Relaxed structures from a DFT study of interstitial H near the interface of amorphous Al2O3 on amorphous InGaZn4O7

They can include metastable forms and reference structures, such as a clean host or a free molecule. Learned potentials proposed many of the starting structures, and made any amorphous part.

A periodic cell (Al52Ga11HIn11O155Zn44, charge +1), relaxed in HSE06:
274
Lattice="11 0 0 0 11 0 0 0 25.5228" pbc="T T T"
Al 3.624 1.356 0.028
Zn 3.582 4.381 0.048
Zn 0.562 1.349 0.177
O 5.522 3.87 0.17
O 8.579 7.785 0.18
Al 10.694 4.602 0.332
Zn 2.276 6.946 0.312
Zn 10.537 7.92 0.435
Zn 5.101 8.649 0.372
Ga 6.65 0.51 0.495
O 7.011 9.742 0.574
In 7.592 5.848 0.661
O 3.208 8.836 0.761
Zn 8.631 2.304 1.409
O 3.012 5.616 1.424
O 6.027 7.217 1.424
O 3.966 1.872 1.686
O 10.445 1.561 1.826
O 6.883 1.363 2.106
O 7.786 3.987 2.053
O 10.88 4.488 2.116
O 0.872 7.606 2.097
In 7.756 8.463 2.113
In 5.74 3.198 2.259
Zn 4.481 6.524 2.372
Zn 1.379 5.711 2.561
O 8.672 6.595 2.558
Zn 2.377 8.888 2.589
Zn 10.699 10.902 2.781
Ga 3.071 0.963 3.03
O 9.543 9.354 2.972
O 1.686 10.683 3.034
Zn 0.353 2.801 3.15
O 4.892 4.876 3.304
Zn 10.498 7.682 3.527
In 8.954 4.821 3.626
O 3.805 7.911 3.614
O 6.972 9.574 3.657
O 4.412 0.01 3.83
Zn 6.329 0.634 3.848
O 2.192 2.437 3.805
O 5.553 2.534 4.359
O 1.971 5.453 4.441
Zn 5.289 8.94 4.432
In 3.465 3.855 4.618
Ga 8.658 9.986 4.622
O 10.227 3.401 4.684
O 10.291 0.147 4.791
Zn 5.779 5.711 4.832
O 0.951 8.387 4.86
O 9.97 6.317 5.027
Zn 2.63 7.296 5.07
Zn 1.083 10.342 5.072
O 7.597 4.994 5.274
O 7.681 0.407 5.37
O 6.377 7.358 5.563
Zn 4.258 0.474 5.707
In 0.401 4.827 5.732
Zn 9.423 1.522 5.938
Ga 8.152 6.832 5.904
O 8.938 8.629 5.851
O 4.657 4.629 6.083
O 2.405 0.195 6.205
In 6.457 3.212 6.179
O 5.045 9.72 6.2
In 10.793 7.953 6.58
O 1.807 3.566 6.684
O 3.265 7.673 6.85
Zn 6.609 10.779 6.893
O 5.374 1.443 7.009
Zn 1.514 1.65 6.993
O 8.207 2.455 7.153
Zn 5.326 8.088 7.21
O 0.562 6.147 7.419
Zn 2.819 9.559 7.423
O 10.713 1.438 7.601
O 0.822 9.35 7.624
O 8.708 6.816 7.736
Zn 4.687 5.111 7.968
O 6.256 4.022 8.202
Zn 2.32 6.778 8.251
O 6.734 9.631 8.437
Ga 1.984 3.804 8.531
Zn 4.253 1.164 8.566
Zn 9.726 2.831 8.556
O 5.606 6.743 8.553
Zn 0.082 10.802 8.618
Zn 7.024 2.354 8.794
Zn 7.315 5.582 8.844
O 2.582 2.099 8.921
Zn 10.252 5.7 8.938
O 3.847 10.281 8.941
O 3.128 5.083 9.134
In 8.268 8.445 9.05
O 0.407 3.974 9.427
O 8.809 4.428 9.388
O 9.482 10.045 9.601
O 5.712 1.395 9.914
O 2.437 7.642 9.917
O 8.596 1.989 10.104
Zn 5.657 10.194 10.078
O 10.498 7.064 10.293
O 1.167 10.939 10.27
O 7.544 7.055 10.409
Zn 5.522 7.256 10.415
Ga 8.525 0.266 10.713
In 2.841 9.57 10.686
In 2.193 1.649 10.98
Ga 8.473 3.637 11.129
Ga 1.135 7.181 11.09
Zn 3.485 5.079 11.225
Zn 10.742 9.776 11.22
O 4.747 8.802 11.285
O 7.134 10.348 11.347
Ga 5.449 2.43 11.386
O 6.669 3.832 11.425
Zn 0.415 4.344 11.372
O 3.756 3.158 11.572
Zn 9.004 6.921 11.697
O 3.523 0.277 11.807
O 9.632 4.888 11.901
O 4.95 6.111 11.968
O 1.198 8.77 12.011
O 9.754 0.209 12.079
O 1.704 5.689 12.087
O 0.743 2.591 12.171
O 9.364 8.607 12.627
Zn 6.487 5.292 12.781
Ga 10.25 1.7 12.902
O 8.62 2.61 12.968
Zn 4.682 7.801 13.017
Zn 7.712 9.553 13.005
O 5.691 1.596 13.123
Al 4.165 0.496 13.405
O 7.994 6.216 13.646
Zn 0.008 8.65 13.626
Zn 9.659 5.292 13.81
Zn 4.315 3.271 13.938
O 2.936 7.49 13.939
Al 1.926 6.023 14.047
Ga 7.161 2.408 14.091
O 6.331 8.293 14.148
O 3.244 1.653 14.243
O 0.153 6.727 14.152
Zn 1.608 2.633 14.266
O 6.22 4.045 14.337
O 2.8 4.468 14.259
O 4.216 9.949 14.344
O 0.072 1.345 14.458
O 7.18 10.638 14.605
O 10.654 3.91 14.697
O 1.216 9.699 14.789
H 10.152 3.106 14.894
Al 2.81 8.921 14.949
Al 7.588 7.305 14.994
Al 5.778 9.734 15.271
Al 0.341 0.048 15.566
O 7.87 1.914 15.771
O 9.126 7.868 15.793
O 9.68 10.459 15.948
Al 8.096 0.19 15.966
O 1.419 5.773 15.972
Al 10.895 6.885 15.959
Al 5.933 4.752 16.059
O 4.367 5.723 16.064
O 1.792 3.202 16.227
O 4.672 3.245 16.16
Al 3.157 4.353 16.176
O 6.9 6.338 16.286
Al 0.308 4.316 16.372
O 5.288 0.149 16.559
O 3.126 8.359 16.58
O 9.97 5.564 16.656
O 6.412 8.907 16.725
O 7.38 4.08 17.031
O 0.316 8.264 17.041
Al 9.73 9.04 16.982
O 0.878 0.534 17.074
Al 4.716 1.754 17.113
O 10.641 3.069 17.369
Al 3.568 6.493 17.51
Al 1.403 2.088 17.583
Al 7.703 2.401 17.557
Al 8.469 5.359 17.574
O 7.672 0.115 17.716
Al 1.894 8.652 17.843
O 3.189 1.543 17.925
Al 6.442 7.494 17.863
O 3.078 4.765 17.953
Al 6.047 10.275 17.997
O 6.045 2.305 18.253
O 5.049 6.593 18.499
O 7.761 6.606 18.626
O 2.409 7.204 18.64
O 9.427 9.47 18.663
O 8.913 1.949 18.822
O 2.193 10.037 18.843
Al 10.289 3.168 19.109
O 9.148 4.574 19.101
O 5.993 8.856 19.1
Al 8.975 0.205 19.223
Al 3.263 0.383 19.237
O 1.274 2.9 19.173
O 5.033 0.136 19.331
Al 2.545 4.182 19.538
Al 5.707 3.12 19.767
O 3.957 3.125 20.147
O 6.452 4.694 20.077
O 1.134 5.314 20.077
Al 5.208 5.944 20.139
O 0.698 8.432 20.132
Al 9.969 8.523 20.055
O 10.648 0.291 20.247
Al 8.201 5.625 20.179
Al 2.002 6.972 20.346
Al 1.159 10.159 20.422
O 9.348 7 20.475
O 7.763 10.933 20.526
Al 5.031 8.662 20.583
O 3.578 5.586 20.655
O 2.423 0.418 20.798
Al 6.08 0.366 20.848
O 10.479 3.061 20.957
O 3.305 8.344 20.979
O 5.905 2.081 21.172
O 5.857 7.188 21.217
Al 0.579 4.361 21.422
O 9.464 9.21 21.616
Al 10.748 1.455 21.669
O 5.314 10 21.663
Al 4.254 2.645 21.882
O 8.371 5.564 22.035
O 2.194 3.784 22.061
O 1.835 6.654 22.144
Al 9.021 7.32 22.192
Al 8.402 10.533 22.21
O 0.911 10.103 22.352
O 9.24 1.156 22.526
Al 3.283 5.35 22.527
Al 2.337 0.331 22.58
Al 2.977 8.08 22.748
O 3.952 1.152 22.777
O 4.718 4.096 22.838
O 1.065 1.642 22.93
O 6.845 0.338 22.995
O 10.795 4.831 22.961
O 7.636 7.928 23.04
Al 5.974 7.235 23.109
O 4.209 6.843 23.174
Al 8.966 4.596 23.342
O 10.436 7.524 23.259
O 7.562 3.398 23.407
Al 10.61 9.333 23.383
Al 5.071 10.578 23.385
O 3.245 9.858 23.475
Al 7.902 1.678 23.55
Al 0.807 6.376 23.645
Al 1.642 3.289 23.777
O 8.964 9.969 23.878
Al 6.051 4.228 24.017
O 2.283 5.114 24.104
O 5.753 8.887 24.089
O 6.525 5.892 24.24
O 1.926 7.889 24.21
Al 7.712 8.909 24.555
O 3.009 2.743 24.759
Al 2.121 9.58 25.002
O 5.053 0.422 25.078
O 0.39 3.178 25.097
O 9.084 4.762 25.121
O 0.299 9.56 25.087
O 8.022 1.484 25.27
O 0.347 6.17 25.415
O 2.182 0.327 25.506

A periodic cell (Al52Ga11HIn11O155Zn44, charge +1), relaxed in HSE06:
274
Lattice="11 0 0 0 11 0 0 0 25.5228" pbc="T T T"
Al 3.634 1.357 0.023
Zn 3.577 4.389 0.037
Zn 0.568 1.346 0.174
O 5.521 3.88 0.162
O 8.576 7.777 0.173
Al 10.705 4.591 0.328
Zn 2.259 6.976 0.349
Zn 10.533 7.913 0.414
Zn 5.104 8.648 0.371
Ga 6.655 0.51 0.495
O 7.016 9.742 0.571
In 7.589 5.841 0.664
O 3.214 8.848 0.765
Zn 8.629 2.31 1.401
O 3.01 5.617 1.417
O 6.027 7.214 1.423
O 3.967 1.873 1.682
O 10.442 1.562 1.816
O 6.883 1.368 2.102
O 7.778 3.99 2.05
O 10.883 4.48 2.11
O 0.881 7.604 2.085
In 7.755 8.461 2.11
In 5.732 3.2 2.256
Zn 4.477 6.524 2.369
Zn 1.378 5.702 2.559
O 8.676 6.595 2.553
Zn 2.377 8.899 2.595
Zn 10.691 10.903 2.774
Ga 3.065 0.967 3.025
O 9.54 9.352 2.965
O 1.678 10.69 3.028
Zn 0.344 2.798 3.148
O 4.882 4.876 3.301
Zn 10.496 7.68 3.512
In 8.945 4.821 3.626
O 3.801 7.912 3.61
O 6.967 9.577 3.648
O 4.404 0.013 3.824
Zn 6.32 0.64 3.845
O 2.186 2.441 3.795
O 5.547 2.537 4.355
O 1.963 5.457 4.438
Zn 5.287 8.941 4.428
In 3.452 3.857 4.618
Ga 8.649 9.99 4.615
O 10.215 3.402 4.679
O 10.277 0.153 4.781
Zn 5.767 5.714 4.829
O 0.941 8.39 4.846
O 9.961 6.32 5.021
Zn 2.621 7.302 5.064
Zn 1.065 10.346 5.074
O 7.586 5 5.27
O 7.672 0.411 5.365
O 6.363 7.362 5.556
Zn 4.243 0.476 5.703
In 0.39 4.831 5.727
O 8.924 8.632 5.845
Zn 9.407 1.526 5.937
Ga 8.138 6.837 5.897
O 4.645 4.634 6.079
O 2.391 0.202 6.197
In 6.442 3.215 6.179
O 5.038 9.726 6.191
In 10.781 7.954 6.567
O 1.794 3.572 6.673
O 3.246 7.687 6.844
Zn 6.595 10.793 6.889
O 5.354 1.45 7.006
Zn 1.501 1.653 6.998
O 8.185 2.456 7.155
Zn 5.305 8.097 7.205
O 0.546 6.152 7.413
Zn 2.796 9.569 7.422
O 10.693 1.448 7.592
O 0.798 9.366 7.601
O 8.691 6.821 7.728
Zn 4.669 5.116 7.965
O 6.238 4.03 8.199
Zn 2.304 6.784 8.244
O 6.712 9.648 8.432
Ga 1.964 3.812 8.522
O 5.584 6.751 8.544
Zn 4.234 1.176 8.567
Zn 9.702 2.839 8.555
Zn 0.056 10.809 8.606
Zn 6.998 2.364 8.803
Zn 7.294 5.592 8.839
O 2.55 2.098 8.895
Zn 10.23 5.707 8.929
O 3.825 10.292 8.937
In 8.245 8.458 9.03
O 3.106 5.091 9.122
O 0.385 3.981 9.417
O 8.785 4.438 9.39
O 9.46 10.053 9.589
O 5.684 1.405 9.923
O 2.42 7.653 9.907
O 8.575 2.002 10.102
Zn 5.64 10.208 10.078
O 10.485 7.067 10.286
O 1.141 10.944 10.255
O 7.52 7.072 10.391
Zn 5.497 7.262 10.408
Ga 8.507 0.276 10.704
In 2.82 9.581 10.682
In 2.156 1.659 10.962
Ga 8.438 3.647 11.134
Ga 1.122 7.188 11.082
Zn 3.468 5.076 11.224
Zn 10.72 9.776 11.21
O 4.727 8.814 11.273
O 7.117 10.367 11.344
Ga 5.402 2.442 11.398
O 6.632 3.837 11.43
Zn 0.379 4.358 11.361
O 3.702 3.153 11.514
Zn 8.975 6.944 11.674
O 3.475 0.288 11.818
O 9.598 4.907 11.898
O 4.927 6.12 11.965
O 1.183 8.777 12.001
O 9.737 0.214 12.07
O 1.683 5.694 12.086
O 0.702 2.605 12.159
O 9.359 8.617 12.612
Zn 6.454 5.29 12.795
Ga 10.214 1.706 12.899
O 8.583 2.61 12.963
Zn 4.683 7.822 13.008
Zn 7.711 9.582 13.003
O 5.634 1.619 13.147
Al 4.107 0.514 13.418
O 7.948 6.252 13.641
Zn 10.997 8.669 13.62
Zn 9.637 5.384 13.789
O 2.931 7.488 13.928
Al 1.92 6.017 14.031
Ga 7.143 2.397 14.11
Zn 4.313 3.237 14.064
O 6.33 8.364 14.102
Zn 1.556 2.667 14.225
O 0.158 6.753 14.164
O 3.177 1.652 14.275
O 2.735 4.417 14.253
O 6.196 4.045 14.355
O 4.203 9.976 14.357
O 0.051 1.371 14.451
O 7.201 10.689 14.604
O 10.548 3.967 14.701
H 9.99 3.192 14.846
O 1.224 9.719 14.76
Al 2.808 8.924 14.937
Al 7.547 7.354 14.986
Al 5.786 9.786 15.255
Al 0.34 0.06 15.538
O 7.9 1.937 15.781
O 9.09 7.887 15.792
O 9.697 10.477 15.945
Al 8.1 0.21 16
O 1.421 5.728 15.955
O 4.281 5.721 16.027
Al 10.967 6.904 15.971
Al 5.894 4.813 16.055
O 4.62 3.269 16.19
Al 3.029 4.388 16.173
O 6.744 6.437 16.228
O 1.627 3.199 16.282
Al 0.145 4.273 16.405
O 5.363 0.195 16.557
O 3.117 8.36 16.567
O 6.363 8.917 16.698
O 10.043 5.681 16.784
O 0.911 0.543 17.043
O 7.415 4.228 16.966
O 0.336 8.311 17.01
Al 9.716 9.048 16.975
Al 4.885 1.804 17.152
O 10.027 3.192 17.261
Al 8.063 2.647 17.485
Al 3.555 6.495 17.492
Al 1.645 1.974 17.557
Al 8.557 5.374 17.659
O 7.75 10.957 17.731
Al 6.416 7.476 17.809
Al 1.905 8.664 17.836
O 3.047 4.765 17.946
O 3.32 1.524 17.954
Al 6.094 10.256 17.985
O 6.239 2.376 18.209
O 5.041 6.555 18.473
O 7.75 6.619 18.613
O 2.405 7.206 18.628
O 9.5 9.433 18.683
O 2.239 10.044 18.836
O 8.924 1.88 18.918
O 1.155 2.952 18.941
Al 10.255 3.124 19.099
O 5.96 8.83 19.074
Al 8.972 0.142 19.219
O 9.104 4.553 19.198
O 5.124 0.163 19.325
Al 3.36 0.336 19.263
Al 2.534 4.193 19.521
Al 5.776 3.111 19.726
O 3.98 3.123 20.106
O 6.451 4.707 20.098
O 1.132 5.301 20.067
Al 5.197 5.939 20.121
O 0.738 8.421 20.137
Al 10.011 8.505 20.077
Al 8.149 5.65 20.22
O 10.694 0.258 20.264
Al 2.021 6.967 20.34
Al 1.194 10.153 20.425
O 9.337 7.001 20.49
O 7.793 10.859 20.547
O 3.567 5.586 20.639
Al 5.05 8.65 20.581
O 2.467 0.419 20.789
Al 6.136 0.36 20.872
O 10.553 3.032 20.931
O 3.323 8.338 20.975
O 5.94 2.085 21.15
O 5.871 7.172 21.205
Al 0.569 4.377 21.427
O 9.527 9.199 21.647
Al 10.768 1.435 21.664
O 5.317 9.998 21.653
Al 4.299 2.64 21.847
O 2.188 3.782 22.032
O 8.357 5.582 22.066
O 1.838 6.649 22.137
Al 9.036 7.319 22.212
Al 8.433 10.512 22.223
O 0.962 10.083 22.357
O 9.257 1.151 22.524
Al 3.286 5.342 22.514
Al 2.369 0.329 22.578
Al 2.987 8.076 22.745
O 3.983 1.156 22.759
O 4.725 4.094 22.817
O 1.09 1.626 22.923
O 6.858 0.336 22.974
O 10.781 4.832 22.957
O 7.639 7.953 23.023
Al 5.984 7.231 23.101
O 4.22 6.833 23.158
O 10.448 7.513 23.282
O 7.565 3.394 23.404
Al 8.96 4.6 23.356
Al 10.633 9.326 23.375
Al 5.082 10.573 23.379
Al 7.914 1.675 23.542
O 3.27 9.857 23.477
Al 0.826 6.367 23.651
Al 1.659 3.272 23.759
O 8.982 9.967 23.891
Al 6.05 4.229 24.008
O 2.284 5.097 24.082
O 5.759 8.883 24.088
O 6.536 5.892 24.232
O 1.948 7.88 24.212
Al 7.717 8.911 24.555
O 3.027 2.741 24.746
Al 2.134 9.582 24.997
O 5.064 0.424 25.07
O 0.402 3.171 25.081
O 9.088 4.752 25.131
O 0.314 9.553 25.082
O 8.025 1.481 25.263
O 0.358 6.159 25.416
O 2.191 0.329 25.496

A periodic cell (Al52Ga11HIn11O155Zn44, net moment 1 μB), relaxed in HSE06:
274
Lattice="11 0 0 0 11 0 0 0 25.5228" pbc="T T T"
Al 3.627 1.355 0.025
Zn 3.583 4.394 0.057
Zn 0.558 1.345 0.186
O 5.525 3.885 0.161
O 8.568 7.771 0.168
Al 10.691 4.594 0.342
Zn 2.23 6.983 0.377
Zn 5.091 8.646 0.385
Ga 6.644 0.504 0.503
Zn 10.516 7.914 0.457
O 7.005 9.736 0.577
In 7.574 5.826 0.674
O 3.202 8.856 0.769
Zn 8.622 2.297 1.419
O 3.004 5.619 1.423
O 6.011 7.213 1.414
O 3.967 1.869 1.677
O 10.434 1.549 1.808
O 7.766 3.976 2.049
O 6.876 1.363 2.103
O 10.875 4.478 2.12
O 0.886 7.599 2.082
In 7.75 8.446 2.117
In 5.723 3.197 2.272
Zn 4.476 6.517 2.381
O 8.643 6.569 2.525
Zn 1.379 5.687 2.581
Zn 2.387 8.896 2.615
Zn 10.71 10.89 2.765
O 9.553 9.336 2.948
Ga 3.075 0.969 3.035
O 1.693 10.688 3.014
Zn 0.342 2.783 3.154
O 4.884 4.873 3.313
Zn 10.526 7.69 3.536
In 8.943 4.814 3.622
O 3.815 7.915 3.615
O 6.983 9.58 3.648
O 4.422 0.002 3.81
Zn 6.341 0.633 3.845
O 2.185 2.438 3.794
O 5.534 2.522 4.369
O 1.967 5.465 4.449
Zn 5.288 8.964 4.43
Ga 8.675 10 4.605
O 10.201 3.371 4.686
In 3.446 3.857 4.657
O 10.304 0.151 4.76
Zn 5.775 5.74 4.826
O 0.976 8.406 4.841
O 9.963 6.331 4.997
Zn 2.641 7.293 5.078
Zn 1.095 10.365 5.08
O 7.701 0.425 5.347
O 7.592 5.011 5.269
O 6.389 7.386 5.551
Zn 4.298 0.529 5.684
In 0.385 4.828 5.734
O 8.954 8.652 5.841
Zn 9.443 1.583 5.867
Ga 8.166 6.86 5.889
O 4.675 4.657 6.086
O 2.443 0.232 6.175
In 6.468 3.247 6.161
O 5.061 9.76 6.196
In 10.813 7.99 6.57
O 1.856 3.585 6.656
O 3.298 7.704 6.842
Zn 6.644 10.796 6.881
O 5.412 1.466 7.023
Zn 1.524 1.674 6.958
O 8.207 2.461 7.129
Zn 5.36 8.12 7.203
O 0.592 6.19 7.398
Zn 2.853 9.594 7.385
O 10.725 1.465 7.558
O 0.844 9.418 7.573
O 8.711 6.846 7.727
Zn 4.705 5.131 7.967
O 6.271 4.039 8.205
Zn 2.344 6.81 8.236
O 6.759 9.633 8.42
Zn 4.24 1.182 8.542
Zn 9.72 2.859 8.48
Ga 1.999 3.829 8.507
O 5.626 6.768 8.548
Zn 0.072 10.834 8.595
Zn 6.988 2.321 8.732
Zn 7.325 5.625 8.789
O 2.592 2.13 8.925
Zn 10.283 5.737 8.884
O 3.852 10.303 8.932
O 3.139 5.111 9.125
In 8.311 8.475 9.072
O 8.832 4.473 9.316
O 0.42 4.006 9.404
O 9.501 10.098 9.634
O 5.703 1.384 9.895
O 2.44 7.683 9.902
Zn 5.667 10.208 10.047
O 8.583 2.021 10.07
O 10.504 7.104 10.244
O 1.142 10.985 10.25
O 7.573 7.077 10.434
Zn 5.557 7.303 10.402
Ga 8.512 0.31 10.716
In 2.834 9.606 10.665
In 2.167 1.683 10.968
Ga 8.457 3.689 10.991
Ga 1.125 7.242 11.065
Zn 3.483 5.118 11.178
Zn 0.462 4.375 11.339
O 4.751 8.837 11.275
Zn 10.752 9.931 11.289
O 7.15 10.329 11.318
Ga 5.449 2.413 11.371
O 6.675 3.826 11.384
O 3.766 3.194 11.583
Zn 9.082 6.977 11.678
O 3.415 0.277 11.841
O 9.635 4.955 11.829
O 4.955 6.142 11.921
O 1.701 5.741 12.047
O 1.183 8.828 11.99
O 9.672 0.333 12.146
O 0.726 2.628 12.151
Zn 6.428 5.254 12.74
O 9.372 8.621 12.658
O 5.622 1.519 13.025
Ga 10.236 1.81 12.998
Zn 4.67 7.815 12.987
Zn 7.714 9.549 12.987
O 8.7 2.9 13.051
Al 4.138 0.497 13.405
Ga 9.372 4.662 13.644
Zn 0.045 8.681 13.636
Zn 4.238 3.29 13.799
O 8.072 5.965 13.758
O 2.954 7.487 13.919
Al 1.881 6.036 14.004
Zn 7.061 2.312 14.1
O 6.394 8.207 14.128
Zn 1.587 2.647 14.23
O 2.746 4.474 14.224
O 0.236 6.844 14.182
O 3.26 1.664 14.294
O 6.035 4.124 14.288
O 4.242 9.922 14.337
O 0.142 1.283 14.437
O 10.773 4.03 14.514
O 7.186 10.603 14.598
O 1.257 9.709 14.826
Al 7.605 7.183 15.007
Al 2.824 8.899 14.951
Al 5.802 9.69 15.24
Al 0.353 0.035 15.589
O 7.921 1.88 15.838
Al 8.12 0.167 15.935
Al 5.646 4.865 15.883
Al 10.934 6.832 15.933
O 9.053 7.808 15.857
O 9.687 10.405 15.942
O 1.421 5.71 16.003
O 4.172 5.829 16.005
O 1.741 3.159 16.203
O 4.616 3.36 16.23
H 8.093 3.718 16.17
Al 0.215 4.218 16.224
Al 2.991 4.425 16.152
O 6.751 6.258 16.252
O 5.296 0.183 16.561
O 9.968 5.529 16.619
O 3.106 8.366 16.6
O 6.386 8.896 16.724
O 7.679 3.967 17.008
O 0.297 8.221 17.048
Al 9.714 8.99 16.982
O 0.823 0.52 17.127
Al 4.698 1.805 17.075
O 10.6 3.079 17.384
Al 3.497 6.512 17.52
Al 1.384 2.081 17.576
Al 7.73 2.153 17.633
O 7.671 0.142 17.729
Al 8.636 5.328 17.701
Al 6.409 7.454 17.834
Al 1.865 8.664 17.841
O 3.183 1.54 17.913
O 3.035 4.779 17.958
Al 6.022 10.273 17.985
O 6.058 2.36 18.231
O 5.014 6.567 18.479
O 7.74 6.547 18.586
O 2.372 7.222 18.662
O 9.425 9.457 18.669
O 8.948 1.91 18.915
O 2.191 10.031 18.859
Al 10.322 3.145 19.139
O 5.97 8.837 19.083
Al 3.263 0.388 19.234
O 1.266 2.881 19.174
O 9.192 4.578 19.218
O 5.041 0.142 19.336
Al 9.024 0.168 19.285
Al 2.525 4.178 19.528
Al 5.694 3.118 19.765
O 3.947 3.126 20.139
O 6.442 4.696 20.073
O 1.12 5.3 20.097
Al 5.181 5.939 20.126
Al 9.965 8.53 20.075
Al 8.157 5.626 20.229
O 0.687 8.417 20.163
O 10.666 0.256 20.279
Al 1.989 6.963 20.363
Al 1.182 10.137 20.447
O 9.262 7.038 20.471
O 7.766 10.902 20.542
Al 5.023 8.655 20.579
O 3.56 5.585 20.656
O 2.436 0.411 20.809
Al 6.085 0.358 20.865
O 10.507 3.028 20.986
O 3.298 8.342 20.987
O 5.9 2.079 21.163
O 5.854 7.174 21.201
Al 0.585 4.342 21.445
O 9.482 9.217 21.64
Al 10.76 1.428 21.7
O 5.314 9.987 21.665
Al 4.236 2.646 21.88
O 2.207 3.764 22.067
O 8.375 5.57 22.06
O 1.833 6.649 22.155
Al 9.015 7.326 22.207
Al 8.395 10.517 22.235
O 0.924 10.095 22.372
O 9.239 1.141 22.537
Al 3.282 5.345 22.533
Al 2.348 0.325 22.597
O 3.961 1.148 22.776
O 4.723 4.098 22.823
Al 2.975 8.073 22.761
O 1.076 1.63 22.948
O 6.839 0.336 22.986
O 10.793 4.825 22.968
O 7.622 7.954 23.022
Al 5.971 7.234 23.108
O 4.212 6.836 23.166
O 10.438 7.516 23.258
O 7.562 3.394 23.396
Al 8.97 4.589 23.358
Al 10.61 9.326 23.397
Al 5.069 10.565 23.391
O 3.252 9.848 23.476
Al 7.897 1.675 23.553
Al 0.814 6.37 23.662
Al 1.654 3.285 23.793
O 8.96 9.962 23.896
Al 6.05 4.23 24.01
O 2.279 5.105 24.1
O 5.745 8.88 24.094
O 6.535 5.892 24.22
O 1.932 7.879 24.224
Al 7.702 8.902 24.567
O 3.033 2.749 24.754
Al 2.118 9.579 25.007
O 5.052 0.414 25.074
O 0.401 3.178 25.101
O 9.08 4.744 25.128
O 0.297 9.548 25.095
O 8.009 1.48 25.268
O 0.334 6.164 25.418
O 2.179 0.334 25.466
